Relaxed structures from a DFT study of atomic Cl adsorbed on Rh(211) precovered with 23.4 Si per nm²

They can include metastable forms and reference structures, such as a clean host or a free molecule. Learned potentials proposed many of the starting structures, and made any amorphous part.

A slab (Rh72Si25), relaxed in rev-vdW-DF2 with the first 36 atoms held:
97
Lattice="10.4379 0 0 -2.0876 10.227 0 0 0 25" pbc="T T F"
Rh 9.394 0.852 6
Rh 7.307 2.557 6
Rh 5.219 4.261 6
Rh 3.131 5.966 6
Rh 1.044 7.67 6
Rh -1.044 9.375 6
Rh 3.479 0 6.778
Rh 1.392 1.704 6.778
Rh -0.696 3.409 6.778
Rh 7.654 5.114 6.778
Rh 5.567 6.818 6.778
Rh 3.479 8.523 6.778
Rh 5.915 0.852 7.556
Rh 3.827 2.557 7.556
Rh 1.74 4.261 7.556
Rh -0.348 5.966 7.556
Rh 8.002 7.67 7.556
Rh 5.915 9.375 7.556
Rh 0 0 8.334
Rh 8.35 1.704 8.334
Rh 6.263 3.409 8.334
Rh 4.175 5.114 8.334
Rh 2.088 6.818 8.334
Rh 0 8.523 8.334
Rh 2.436 0.852 9.112
Rh 0.348 2.557 9.112
Rh 8.698 4.261 9.112
Rh 6.611 5.966 9.112
Rh 4.523 7.67 9.112
Rh 2.436 9.375 9.112
Rh 6.959 0 9.89
Rh 4.871 1.704 9.89
Rh 2.783 3.409 9.89
Rh 0.696 5.114 9.89
Rh -1.392 6.818 9.89
Rh 6.959 8.523 9.89
Rh 9.372 0.848 10.605
Rh 7.285 2.558 10.607
Rh 5.207 4.262 10.592
Rh 3.148 5.949 10.614
Rh 1.054 7.639 10.617
Rh -1.05 9.354 10.599
Rh 1.371 1.674 11.429
Rh 7.667 5.137 11.43
Rh 5.594 6.853 11.421
Rh 9.714 3.402 11.46
Rh 3.483 8.512 11.469
Rh 1.395 10.191 11.453
Rh 3.753 2.462 12.143
Rh 1.679 4.17 12.148
Rh 8.013 7.672 12.249
Rh 5.893 0.824 12.253
Rh -0.377 5.933 12.269
Rh 5.919 9.376 12.251
Rh 0.035 0.043 12.927
Rh 6.269 3.445 12.912
Rh 0.027 8.52 12.94
Rh 8.322 1.725 12.958
Rh 4.297 5.132 12.968
Rh 2.119 6.772 12.989
Rh 6.661 6.021 13.861
Rh 4.604 7.712 13.868
Rh 8.656 4.253 14.044
Rh 2.431 9.322 14.075
Rh 0.358 2.584 14.15
Si 2.501 4.732 14.219
Rh 2.486 0.892 14.254
Si 4.347 2.962 14.268
Si 9.275 0.747 14.83
Si 6.88 2.445 14.849
Si -1.142 9.274 14.821
Rh 6.97 0.111 14.943
Si 1.01 7.489 14.877
Rh -1.331 6.927 14.957
Rh 7.016 8.622 15.102
Rh 0.608 5.18 15.323
Si 5.292 6.423 15.765
Si 7.362 4.95 15.886
Si 3.484 8.228 15.88
Rh 2.677 3.269 15.983
Si 9.557 3.303 16.027
Si 1.087 1.459 16.142
Rh 4.931 1.608 16.077
Si 1.278 9.95 16.091
Si 8.161 1.292 17.086
Si 3.739 5.128 17.105
Si 1.786 6.56 17.139
Si -0.26 8.255 17.098
Si 8.015 9.864 17.126
Si 6.471 3.127 17.303
Si 4.216 9.974 17.337
Si 8.642 6.36 17.351
Si 6.601 7.802 17.36
Si 0.146 4.797 17.694
Si 4.038 2.901 18.05
Si 4.178 0.406 18.333
Si 1.459 2.727 18.258

A slab (Rh72Si25), relaxed in rev-vdW-DF2 with the first 36 atoms held:
97
Lattice="10.4379 0 0 -2.0876 10.227 0 0 0 25" pbc="T T F"
Rh 9.394 0.852 6
Rh 7.307 2.557 6
Rh 5.219 4.261 6
Rh 3.131 5.966 6
Rh 1.044 7.67 6
Rh -1.044 9.375 6
Rh 3.479 0 6.778
Rh 1.392 1.704 6.778
Rh -0.696 3.409 6.778
Rh 7.654 5.114 6.778
Rh 5.567 6.818 6.778
Rh 3.479 8.523 6.778
Rh 5.915 0.852 7.556
Rh 3.827 2.557 7.556
Rh 1.74 4.261 7.556
Rh -0.348 5.966 7.556
Rh 8.002 7.67 7.556
Rh 5.915 9.375 7.556
Rh 0 0 8.334
Rh 8.35 1.704 8.334
Rh 6.263 3.409 8.334
Rh 4.175 5.114 8.334
Rh 2.088 6.818 8.334
Rh 0 8.523 8.334
Rh 2.436 0.852 9.112
Rh 0.348 2.557 9.112
Rh 8.698 4.261 9.112
Rh 6.611 5.966 9.112
Rh 4.523 7.67 9.112
Rh 2.436 9.375 9.112
Rh 6.959 0 9.89
Rh 4.871 1.704 9.89
Rh 2.783 3.409 9.89
Rh 0.696 5.114 9.89
Rh -1.392 6.818 9.89
Rh 6.959 8.523 9.89
Rh 9.368 0.849 10.606
Rh 7.282 2.562 10.613
Rh 5.207 4.258 10.603
Rh 3.148 5.949 10.621
Rh 1.057 7.638 10.619
Rh -1.045 9.353 10.601
Rh 1.375 1.673 11.408
Rh 7.668 5.138 11.43
Rh 5.594 6.845 11.421
Rh 9.713 3.401 11.45
Rh 3.482 8.506 11.477
Rh 1.398 10.188 11.455
Rh 1.673 4.159 12.131
Rh 3.749 2.455 12.154
Rh -0.374 5.943 12.246
Rh 8.013 7.678 12.249
Rh 5.921 9.38 12.25
Rh 5.89 0.823 12.258
Rh 0.063 0.077 12.915
Rh 6.276 3.451 12.938
Rh 8.32 1.741 12.974
Rh 4.298 5.125 12.987
Rh 2.103 6.751 13.004
Rh 0.037 8.507 12.953
Rh 4.602 7.675 13.845
Rh 6.68 5.981 13.895
Rh 8.729 4.299 13.966
Rh 2.45 9.272 14.118
Rh 0.405 2.588 14.172
Si 2.487 4.673 14.2
Rh 2.519 0.86 14.296
Si 4.318 2.934 14.291
Si 9.282 0.822 14.837
Si 6.787 2.367 14.844
Rh 7.016 8.69 14.765
Si -1.118 9.268 14.809
Si 0.981 7.494 14.897
Rh 6.975 0.066 14.978
Rh -1.37 6.946 15.207
Rh 0.629 5.19 15.321
Si 5.238 6.281 15.725
Si 7.408 4.8 15.869
Si 3.545 8.159 15.905
Rh 2.655 3.276 16.02
Si 9.549 3.327 15.995
Rh 4.864 1.547 16.097
Si 1.276 9.859 16.146
Si 1.116 1.404 16.154
Si 7.025 7.502 16.844
Si 8.159 1.181 17.099
Si 7.977 9.797 17.052
Si 3.777 5.062 17.185
Si 1.839 6.515 17.158
Si -0.214 8.162 17.203
Si 6.469 3.034 17.3
Si 4.13 9.99 17.32
Si 8.819 6.034 17.503
Si 0.437 4.55 17.657
Si 4.015 2.818 18.067
Si 1.514 2.472 18.348
Si 4.151 0.338 18.411

A slab (Rh72Si25), relaxed in rev-vdW-DF2 with the first 36 atoms held:
97
Lattice="10.4379 0 0 -2.0876 10.227 0 0 0 25" pbc="T T F"
Rh 9.394 0.852 6
Rh 7.307 2.557 6
Rh 5.219 4.261 6
Rh 3.131 5.966 6
Rh 1.044 7.67 6
Rh -1.044 9.375 6
Rh 3.479 0 6.778
Rh 1.392 1.704 6.778
Rh -0.696 3.409 6.778
Rh 7.654 5.114 6.778
Rh 5.567 6.818 6.778
Rh 3.479 8.523 6.778
Rh 5.915 0.852 7.556
Rh 3.827 2.557 7.556
Rh 1.74 4.261 7.556
Rh -0.348 5.966 7.556
Rh 8.002 7.67 7.556
Rh 5.915 9.375 7.556
Rh 0 0 8.334
Rh 8.35 1.704 8.334
Rh 6.263 3.409 8.334
Rh 4.175 5.114 8.334
Rh 2.088 6.818 8.334
Rh 0 8.523 8.334
Rh 2.436 0.852 9.112
Rh 0.348 2.557 9.112
Rh 8.698 4.261 9.112
Rh 6.611 5.966 9.112
Rh 4.523 7.67 9.112
Rh 2.436 9.375 9.112
Rh 6.959 0 9.89
Rh 4.871 1.704 9.89
Rh 2.783 3.409 9.89
Rh 0.696 5.114 9.89
Rh -1.392 6.818 9.89
Rh 6.959 8.523 9.89
Rh 9.39 0.846 10.578
Rh 7.298 2.555 10.58
Rh 5.214 4.256 10.588
Rh 3.132 5.957 10.58
Rh 1.039 7.665 10.578
Rh -1.05 9.367 10.584
Rh -0.692 3.419 11.44
Rh 3.488 8.529 11.44
Rh 3.487 0.01 11.451
Rh 1.4 1.714 11.451
Rh 7.654 5.117 11.451
Rh 5.571 6.818 11.451
Rh 5.904 0.834 12.235
Rh 3.811 2.538 12.224
Rh 1.723 4.247 12.235
Rh -0.364 5.951 12.248
Rh 7.986 7.65 12.249
Rh 5.904 9.356 12.248
Rh 0.016 0.014 12.893
Rh 8.352 1.712 12.878
Rh 6.243 3.4 12.915
Rh 4.171 5.093 12.915
Rh 2.094 6.822 12.878
Rh 0.01 8.541 12.893
Rh 0.369 2.571 13.985
Rh 8.699 4.277 13.993
Rh 6.631 5.99 14.049
Rh 4.539 7.674 13.993
Rh 2.445 9.398 13.985
Rh 2.506 0.938 14.082
Si 9.326 0.78 14.795
Si 7.244 2.467 14.792
Si 5.154 4.182 14.823
Si 3.056 5.887 14.792
Si 0.987 7.589 14.795
Si -1.096 9.311 14.784
Rh 7.013 0.109 14.888
Rh 0.792 5.189 14.888
Rh -1.271 6.956 15.094
Rh 7.069 8.669 15.094
Rh 5.035 1.877 15.443
Rh 2.92 3.604 15.442
Si 9.735 3.406 15.915
Si 3.478 8.515 15.915
Si 1.291 1.638 15.955
Si 7.628 5.075 15.973
Si 5.534 6.784 15.973
Si 1.347 10.115 15.956
Si 8.378 1.574 17.016
Si 1.955 6.819 17.016
Si -0.182 8.398 17.005
Si 8.265 10.023 17.005
Si 6.544 3.191 17.107
Si 3.905 5.345 17.107
Si 0.319 5.063 17.327
Si 4.897 9.847 17.327
Si 8.751 6.526 17.522
Si 6.731 8.174 17.522
Si 4.188 2.998 17.647
Si 4.834 0.701 17.695
Si 1.808 3.172 17.695

A slab (Rh72Si25), relaxed in rev-vdW-DF2 with the first 36 atoms held:
97
Lattice="10.4379 0 0 -2.0876 10.227 0 0 0 25" pbc="T T F"
Rh 9.394 0.852 6
Rh 7.307 2.557 6
Rh 5.219 4.261 6
Rh 3.131 5.966 6
Rh 1.044 7.67 6
Rh -1.044 9.375 6
Rh 3.479 0 6.778
Rh 1.392 1.704 6.778
Rh -0.696 3.409 6.778
Rh 7.654 5.114 6.778
Rh 5.567 6.818 6.778
Rh 3.479 8.523 6.778
Rh 5.915 0.852 7.556
Rh 3.827 2.557 7.556
Rh 1.74 4.261 7.556
Rh -0.348 5.966 7.556
Rh 8.002 7.67 7.556
Rh 5.915 9.375 7.556
Rh 0 0 8.334
Rh 8.35 1.704 8.334
Rh 6.263 3.409 8.334
Rh 4.175 5.114 8.334
Rh 2.088 6.818 8.334
Rh 0 8.523 8.334
Rh 2.436 0.852 9.112
Rh 0.348 2.557 9.112
Rh 8.698 4.261 9.112
Rh 6.611 5.966 9.112
Rh 4.523 7.67 9.112
Rh 2.436 9.375 9.112
Rh 6.959 0 9.89
Rh 4.871 1.704 9.89
Rh 2.783 3.409 9.89
Rh 0.696 5.114 9.89
Rh -1.392 6.818 9.89
Rh 6.959 8.523 9.89
Rh 9.387 0.851 10.583
Rh 7.302 2.556 10.577
Rh 5.216 4.254 10.571
Rh 3.128 5.962 10.58
Rh 1.033 7.657 10.584
Rh -1.051 9.367 10.585
Rh 1.399 1.707 11.444
Rh 7.666 5.126 11.438
Rh 5.573 6.821 11.443
Rh 3.486 8.53 11.442
Rh 3.489 0.009 11.451
Rh -0.693 3.411 11.457
Rh 5.899 0.845 12.23
Rh 3.819 2.543 12.235
Rh 1.725 4.243 12.247
Rh 5.904 9.359 12.24
Rh -0.373 5.939 12.263
Rh 7.984 7.647 12.254
Rh 10.432 0.012 12.893
Rh 8.335 1.707 12.908
Rh 6.266 3.437 12.869
Rh 4.191 5.106 12.89
Rh 2.091 6.824 12.89
Rh 0.008 8.529 12.894
Rh 2.467 0.854 13.979
Rh 0.369 2.558 14.01
Rh 8.693 4.241 14.049
Rh 6.625 5.955 14.047
Rh 4.545 7.68 13.965
Rh 2.452 9.393 13.981
Si 9.303 0.796 14.82
Si 7.085 2.438 14.767
Si 5.169 4.121 14.826
Si 3.065 5.871 14.777
Si 0.978 7.583 14.808
Si -1.128 9.286 14.786
Rh 2.915 3.479 14.941
Rh 6.976 0.137 15.029
Rh 0.803 5.204 15.012
Rh 7.032 8.661 14.982
Rh -1.297 6.933 15.06
Rh 4.942 1.864 15.822
Si 1.418 1.633 15.935
Si 5.542 6.8 15.938
Si 3.47 8.469 15.916
Si 1.365 10.134 15.94
Si -0.683 3.366 15.957
Si 7.636 5.072 16
Si 8.321 1.558 17.024
Si 3.936 5.208 16.958
Si 1.944 6.739 16.983
Si -0.146 8.383 16.99
Si 8.324 10.046 16.98
Si 6.516 3.224 17.177
Si 2.412 3.304 17.356
Si 6.861 8.13 17.423
Si 5.012 9.731 17.401
Si 0.469 4.864 17.459
Si 8.851 6.488 17.512
Si 4.885 0.269 17.848
Si 4.486 2.552 18.269

A slab (ClRh72Si25), relaxed in rev-vdW-DF2 with the first 36 atoms held:
98
Lattice="10.4379 0 0 -2.0876 10.227 0 0 0 27.5" pbc="T T F"
Rh 9.394 0.852 6
Rh 7.307 2.557 6
Rh 5.219 4.261 6
Rh 3.131 5.966 6
Rh 1.044 7.67 6
Rh -1.044 9.375 6
Rh 3.479 0 6.778
Rh 1.392 1.704 6.778
Rh -0.696 3.409 6.778
Rh 7.654 5.114 6.778
Rh 5.567 6.818 6.778
Rh 3.479 8.523 6.778
Rh 5.915 0.852 7.556
Rh 3.827 2.557 7.556
Rh 1.74 4.261 7.556
Rh -0.348 5.966 7.556
Rh 8.002 7.67 7.556
Rh 5.915 9.375 7.556
Rh 0 0 8.334
Rh 8.35 1.704 8.334
Rh 6.263 3.409 8.334
Rh 4.175 5.114 8.334
Rh 2.088 6.818 8.334
Rh 0 8.523 8.334
Rh 2.436 0.852 9.112
Rh 0.348 2.557 9.112
Rh 8.698 4.261 9.112
Rh 6.611 5.966 9.112
Rh 4.523 7.67 9.112
Rh 2.436 9.375 9.112
Rh 6.959 0 9.89
Rh 4.871 1.704 9.89
Rh 2.783 3.409 9.89
Rh 0.696 5.114 9.89
Rh -1.392 6.818 9.89
Rh 6.959 8.523 9.89
Rh 9.38 0.847 10.619
Rh 7.275 2.581 10.626
Rh 3.165 5.942 10.622
Rh 1.05 7.657 10.623
Rh -1.042 9.375 10.624
Rh 5.205 4.245 10.683
Rh 1.359 1.681 11.444
Rh 9.728 3.419 11.416
Rh 7.628 5.14 11.424
Rh 3.488 8.501 11.432
Rh 1.377 10.197 11.442
Rh 5.578 6.808 11.462
Rh 5.867 0.786 12.161
Rh 3.742 2.449 12.201
Rh 1.695 4.217 12.154
Rh -0.365 5.977 12.192
Rh 5.932 9.357 12.208
Rh 8.027 7.689 12.268
Rh 8.336 1.706 12.912
Rh 2.093 6.772 12.935
Rh 0.002 0.05 13.002
Rh 0.078 8.549 13.004
Rh 6.182 3.326 13.149
Rh 4.108 5.016 13.18
Rh 8.727 4.278 13.698
Rh 4.512 7.774 13.78
Rh 6.694 6.1 14.014
Rh 0.478 2.761 14.131
Rh 2.594 9.549 14.215
Rh 2.43 0.877 14.34
Si 6.492 1.22 14.361
Si 4.05 2.928 14.438
Si 2.017 4.753 14.411
Si 9.283 1.122 14.892
Rh -0.977 6.684 14.851
Si 1.386 7.639 14.892
Si -1.248 9.115 14.868
Rh 6.764 8.886 14.986
Si 6.98 4.115 15.209
Si 4.687 6.028 15.209
Si -0.585 4.184 15.707
Si 4.327 9.011 15.796
Si 0.952 1.432 16.116
Rh 4.867 1.465 16.078
Si 7.436 6.949 16.096
Si 1.181 9.893 16.159
Rh 2.459 3.277 16.405
Rh 1.154 5.808 16.394
Rh 7.62 0.855 16.49
Si -0.132 7.947 16.95
Si 7.702 10.02 17.058
Si 6.584 2.953 17.221
Si 3.662 5.236 17.154
Si 8.982 2.791 17.486
Si 9.148 5.943 17.582
Si 4.335 2.845 18.03
Si 3.404 8.884 18.075
Si 3.81 0.408 18.366
Si 1.266 4.497 18.421
Si 2.424 6.632 18.491
Si 0.692 2.144 18.555
Cl 5.011 8.921 19.441

A slab (ClRh72Si25), relaxed in rev-vdW-DF2 with the first 36 atoms held:
98
Lattice="10.4379 0 0 -2.0876 10.227 0 0 0 27.5" pbc="T T F"
Rh 9.394 0.852 6
Rh 7.307 2.557 6
Rh 5.219 4.261 6
Rh 3.131 5.966 6
Rh 1.044 7.67 6
Rh -1.044 9.375 6
Rh 3.479 0 6.778
Rh 1.392 1.704 6.778
Rh -0.696 3.409 6.778
Rh 7.654 5.114 6.778
Rh 5.567 6.818 6.778
Rh 3.479 8.523 6.778
Rh 5.915 0.852 7.556
Rh 3.827 2.557 7.556
Rh 1.74 4.261 7.556
Rh -0.348 5.966 7.556
Rh 8.002 7.67 7.556
Rh 5.915 9.375 7.556
Rh 0 0 8.334
Rh 8.35 1.704 8.334
Rh 6.263 3.409 8.334
Rh 4.175 5.114 8.334
Rh 2.088 6.818 8.334
Rh 0 8.523 8.334
Rh 2.436 0.852 9.112
Rh 0.348 2.557 9.112
Rh 8.698 4.261 9.112
Rh 6.611 5.966 9.112
Rh 4.523 7.67 9.112
Rh 2.436 9.375 9.112
Rh 6.959 0 9.89
Rh 4.871 1.704 9.89
Rh 2.783 3.409 9.89
Rh 0.696 5.114 9.89
Rh -1.392 6.818 9.89
Rh 6.959 8.523 9.89
Rh 9.384 0.844 10.619
Rh 7.283 2.549 10.615
Rh 5.201 4.266 10.607
Rh 3.135 5.958 10.649
Rh 1.064 7.648 10.635
Rh -1.042 9.362 10.613
Rh 9.714 3.399 11.437
Rh 7.658 5.119 11.404
Rh 5.572 6.839 11.407
Rh 1.382 1.663 11.451
Rh 3.479 8.498 11.478
Rh 1.408 10.216 11.459
Rh 1.674 4.17 12.113
Rh 5.902 0.812 12.235
Rh 3.789 2.51 12.182
Rh -0.355 5.961 12.217
Rh 8.023 7.691 12.226
Rh 5.92 9.371 12.24
Rh 6.238 3.409 12.95
Rh 0.042 8.534 12.944
Rh 0.029 0.016 12.988
Rh 8.309 1.702 12.972
Rh 4.27 5.119 13.02
Rh 2.071 6.729 13.122
Rh 6.66 6.022 13.737
Rh 8.663 4.268 13.892
Rh 4.626 7.728 13.88
Rh 0.342 2.63 14.021
Rh 2.465 9.309 13.97
Rh 2.565 1.058 14.215
Si 2.412 4.586 14.205
Si 4.38 2.979 14.407
Rh -1.318 6.874 14.654
Si 9.2 0.712 14.861
Si 7.142 2.592 14.888
Si -0.953 9.338 14.912
Si 0.973 7.661 15.068
Rh 7.142 8.62 15.119
Rh 6.8 0.246 15.156
Rh 0.653 5.268 15.445
Si 4.288 0.587 15.741
Si 5.567 6.615 15.741
Si 7.682 5.349 15.803
Si 3.379 7.999 15.84
Si 9.627 3.425 15.945
Si 1.034 1.544 15.999
Rh 2.743 3.44 16.235
Rh 5.452 2.603 16.55
Si 4.614 4.785 16.921
Si 2.482 5.958 17.015
Si 0.043 8.767 17.132
Si 8.112 9.878 17.098
Si -1.163 6.702 17.201
Si 7.969 0.845 17.263
Si 7.683 3.339 17.386
Si 6.989 7.655 17.438
Si 4.046 9.554 17.487
Si 0.492 5.076 17.89
Si 1.757 10.17 18.021
Si 0.995 2.673 18.157
Si 3.362 2.241 18.312
Cl 4.148 3.103 20.061

A slab (ClRh72Si25), relaxed in rev-vdW-DF2 with the first 36 atoms held:
98
Lattice="10.4379 0 0 -2.0876 10.227 0 0 0 27.5" pbc="T T F"
Rh 9.394 0.852 6
Rh 7.307 2.557 6
Rh 5.219 4.261 6
Rh 3.131 5.966 6
Rh 1.044 7.67 6
Rh -1.044 9.375 6
Rh 3.479 0 6.778
Rh 1.392 1.704 6.778
Rh -0.696 3.409 6.778
Rh 7.654 5.114 6.778
Rh 5.567 6.818 6.778
Rh 3.479 8.523 6.778
Rh 5.915 0.852 7.556
Rh 3.827 2.557 7.556
Rh 1.74 4.261 7.556
Rh -0.348 5.966 7.556
Rh 8.002 7.67 7.556
Rh 5.915 9.375 7.556
Rh 0 0 8.334
Rh 8.35 1.704 8.334
Rh 6.263 3.409 8.334
Rh 4.175 5.114 8.334
Rh 2.088 6.818 8.334
Rh 0 8.523 8.334
Rh 2.436 0.852 9.112
Rh 0.348 2.557 9.112
Rh 8.698 4.261 9.112
Rh 6.611 5.966 9.112
Rh 4.523 7.67 9.112
Rh 2.436 9.375 9.112
Rh 6.959 0 9.89
Rh 4.871 1.704 9.89
Rh 2.783 3.409 9.89
Rh 0.696 5.114 9.89
Rh -1.392 6.818 9.89
Rh 6.959 8.523 9.89
Rh 9.365 0.861 10.609
Rh 7.286 2.562 10.622
Rh 5.207 4.262 10.607
Rh 3.147 5.945 10.614
Rh 1.05 7.64 10.616
Rh -1.05 9.355 10.595
Rh 1.376 1.679 11.417
Rh 5.595 6.841 11.413
Rh 3.492 8.517 11.437
Rh 1.395 10.195 11.444
Rh 9.71 3.398 11.484
Rh 7.662 5.126 11.456
Rh 1.677 4.17 12.144
Rh 5.89 0.823 12.237
Rh 3.756 2.471 12.153
Rh 5.929 9.383 12.224
Rh -0.38 5.925 12.293
Rh 8.014 7.672 12.251
Rh 0.041 0.068 12.904
Rh 6.236 3.425 12.945
Rh 0.031 8.517 12.945
Rh 8.281 1.707 12.995
Rh 4.28 5.133 13.005
Rh 2.132 6.801 12.967
Rh 4.602 7.719 13.801
Rh 6.668 6.009 13.88
Rh 2.499 9.333 13.965
Rh 8.627 4.224 14.112
Rh 0.394 2.557 14.195
Si 2.433 4.774 14.22
Rh 2.606 0.897 14.273
Si 4.266 2.966 14.315
Si 9.327 0.797 14.843
Si 0.982 7.425 14.847
Rh 7.005 8.661 14.845
Si -1.123 9.31 14.78
Si 6.777 2.52 14.935
Rh 7.036 0.223 15.153
Rh -1.363 6.999 15.159
Rh 0.523 5.141 15.32
Si 5.184 6.41 15.681
Si 3.65 8.49 15.833
Si 7.378 5.007 15.94
Si 1.373 9.75 16.017
Si 1.258 1.375 16.139
Si 9.568 3.253 16.057
Rh 2.605 3.365 16.052
Rh 4.8 1.635 16.217
Si 8.249 9.756 17.047
Si 8.171 1.542 17.091
Si 3.667 5.3 17.117
Si 6.597 7.838 17.093
Si -0.196 8.119 17.131
Si 6.436 3.2 17.346
Si 1.535 6.365 17.271
Si 5.148 9.661 17.537
Si 8.478 6.412 17.579
Si 0.66 4.199 17.653
Si 2.897 10.04 17.858
Si 4.095 3.152 18.022
Si 1.861 2.242 18.417
Cl 2.009 9.575 19.699

A slab (Rh72Si25), relaxed in rev-vdW-DF2 with the first 36 atoms held:
97
Lattice="10.4379 0 0 -2.0876 10.227 0 0 0 27.5" pbc="T T F"
Rh 9.394 0.852 6
Rh 7.307 2.557 6
Rh 5.219 4.261 6
Rh 3.131 5.966 6
Rh 1.044 7.67 6
Rh -1.044 9.375 6
Rh 3.479 0 6.778
Rh 1.392 1.704 6.778
Rh -0.696 3.409 6.778
Rh 7.654 5.114 6.778
Rh 5.567 6.818 6.778
Rh 3.479 8.523 6.778
Rh 5.915 0.852 7.556
Rh 3.827 2.557 7.556
Rh 1.74 4.261 7.556
Rh -0.348 5.966 7.556
Rh 8.002 7.67 7.556
Rh 5.915 9.375 7.556
Rh 0 0 8.334
Rh 8.35 1.704 8.334
Rh 6.263 3.409 8.334
Rh 4.175 5.114 8.334
Rh 2.088 6.818 8.334
Rh 0 8.523 8.334
Rh 2.436 0.852 9.112
Rh 0.348 2.557 9.112
Rh 8.698 4.261 9.112
Rh 6.611 5.966 9.112
Rh 4.523 7.67 9.112
Rh 2.436 9.375 9.112
Rh 6.959 0 9.89
Rh 4.871 1.704 9.89
Rh 2.783 3.409 9.89
Rh 0.696 5.114 9.89
Rh -1.392 6.818 9.89
Rh 6.959 8.523 9.89
Rh 9.384 0.839 10.612
Rh 7.294 2.549 10.59
Rh 5.193 4.274 10.604
Rh 3.127 5.962 10.648
Rh 1.064 7.645 10.634
Rh -1.038 9.36 10.607
Rh 1.386 1.675 11.447
Rh 9.728 3.399 11.43
Rh 7.672 5.144 11.398
Rh 5.56 6.832 11.423
Rh 3.469 8.483 11.482
Rh 1.401 10.226 11.458
Rh 1.697 4.196 12.123
Rh 5.901 0.826 12.225
Rh 3.809 2.517 12.229
Rh -0.359 5.951 12.207
Rh 8.017 7.683 12.217
Rh 5.901 9.361 12.255
Rh 8.335 1.711 12.95
Rh 6.303 3.457 12.864
Rh 0.034 8.49 12.93
Rh 10.422 0.008 12.962
Rh 4.207 5.149 13.068
Rh 2.019 6.654 13.202
Rh 6.657 6.028 13.755
Rh 2.411 0.867 13.933
Rh 8.688 4.267 13.918
Rh 4.601 7.701 13.927
Rh 2.444 9.256 13.903
Rh 0.407 2.694 14.067
Si 2.341 4.412 14.314
Si 4.598 3.262 14.394
Rh -1.274 6.848 14.718
Si 9.165 0.693 14.838
Si 7.173 2.634 14.82
Si -1.053 9.256 14.872
Rh 6.78 0.259 15.076
Si 1.01 7.689 15.128
Rh 7.066 8.598 15.096
Si 4.303 0.777 15.366
Rh 0.763 5.294 15.692
Si 5.422 6.415 15.738
Si 7.67 5.341 15.811
Si 3.448 8.275 15.897
Si 0.928 1.447 15.989
Rh 2.928 2.733 16.035
Si 9.62 3.451 16
Rh 5.645 2.575 16.538
Si 4.286 4.595 17.012
Si 2.497 6.317 17.09
Si -0.012 9.037 17.054
Si 7.888 9.916 17.096
Si 7.828 1.073 17.195
Si -1.216 6.914 17.163
Si 6.878 7.619 17.376
Si 7.724 3.522 17.526
Si 3.738 10.05 17.487
Si 3.566 0.687 17.711
Si 0.977 3.408 17.702
Si 0.537 5.699 18.271
Si 3.234 2.966 18.594
